Relaxed crystal structures

Li5TaS4Cl2 (Amm2), relaxed in HSE06:
{"group": "Amm2", "cell": {"a": 7.276, "b": 10.756, "c": 6.11}, "sites": [["Li", "2a", 0, 0, 0], ["Li", "8f", 0.2452, 0.1956, 0.4904], ["Ta", "2b", 0.5, 0, 0.9454], ["S", "4c", 0.2477, 0, 0.7261], ["S", "4e", 0.5, 0.1701, 0.1669], ["Cl", "4d", 0, 0.1789, 0.2198]]}

LiCl (Fm-3m), relaxed in HSE06:
{"group": "Fm-3m", "cell": {"a": 5.113}, "sites": [["Li", "4a", 0, 0, 0], ["Cl", "4b", 0.5, 0.5, 0.5]]}

LiHF2 (R-3m), relaxed in HSE06:
{"group": "R-3m", "cell": {"a": 3, "c": 13.103}, "sites": [["Li", "3a", 0, 0, 0], ["H", "3b", 0, 0, 0.5], ["F", "6c", 0, 0, 0.4138]]}

LiF (P6422), relaxed in HSE06:
{"group": "P6_422", "cell": {"a": 2.927, "c": 7.263}, "sites": [["Li", "3c", 0.5, 0, 0], ["F", "3d", 0.5, 0, 0.5]]}

LiHF2 (P3221), relaxed in HSE06:
{"group": "P3_221", "cell": {"a": 5.691, "c": 4.916}, "sites": [["Li", "3a", 0.4517, 0, "2/3"], ["H", "3b", 0.6359, 0, "1/6"], ["F", "6c", 0.4169, 0.3112, 0.7039]]}

Li5(HF2)F4 (C2), relaxed in HSE06:
{"group": "C2", "cell": {"a": 4.927, "b": 8.964, "c": 4.992, "beta": 110.39}, "sites": [["H", "2a", 0, 0.125, 0], ["Li", "2a", 0, 0.3528, 0], ["Li", "2a", 0, 0.6579, 0], ["Li", "2b", 0, 0.4466, 0.5], ["Li", "2b", 0, 0.1403, 0.5], ["Li", "2b", 0, 0.841, 0.5], ["F", "4c", 0.202, 0.1423, 0.1964], ["F", "4c", 0.2238, 0.4824, 0.2761], ["F", "4c", 0.2453, 0.7951, 0.2745]]}

Li5(HF2)F4 (P1), relaxed in HSE06:
{"group": "P1", "cell": {"a": 5.169, "b": 5.902, "c": 3.928, "alpha": 89, "beta": 66.58, "gamma": 110.21}, "sites": [["H", "1a", 0.129, 0.129, 0.104], ["Li", "1a", 0.674, 0.1703, 0.639], ["Li", "1a", 0.4126, 0.8313, 0.2695], ["Li", "1a", 0.3775, 0.3482, 0.3232], ["Li", "1a", 0.719, 0.6916, 0.612], ["Li", "1a", 0.012, 0.528, 0.9687], ["F", "1a", 0.0241, 0.0316, 0.3766], ["F", "1a", 0.3172, 0.3064, 0.8263], ["F", "1a", 0.6835, 0.6557, 0.1296], ["F", "1a", 0.6536, 0.1832, 0.1475], ["F", "1a", 0.399, 0.8218, 0.7755], ["F", "1a", 0.0156, 0.5164, 0.4681]]}
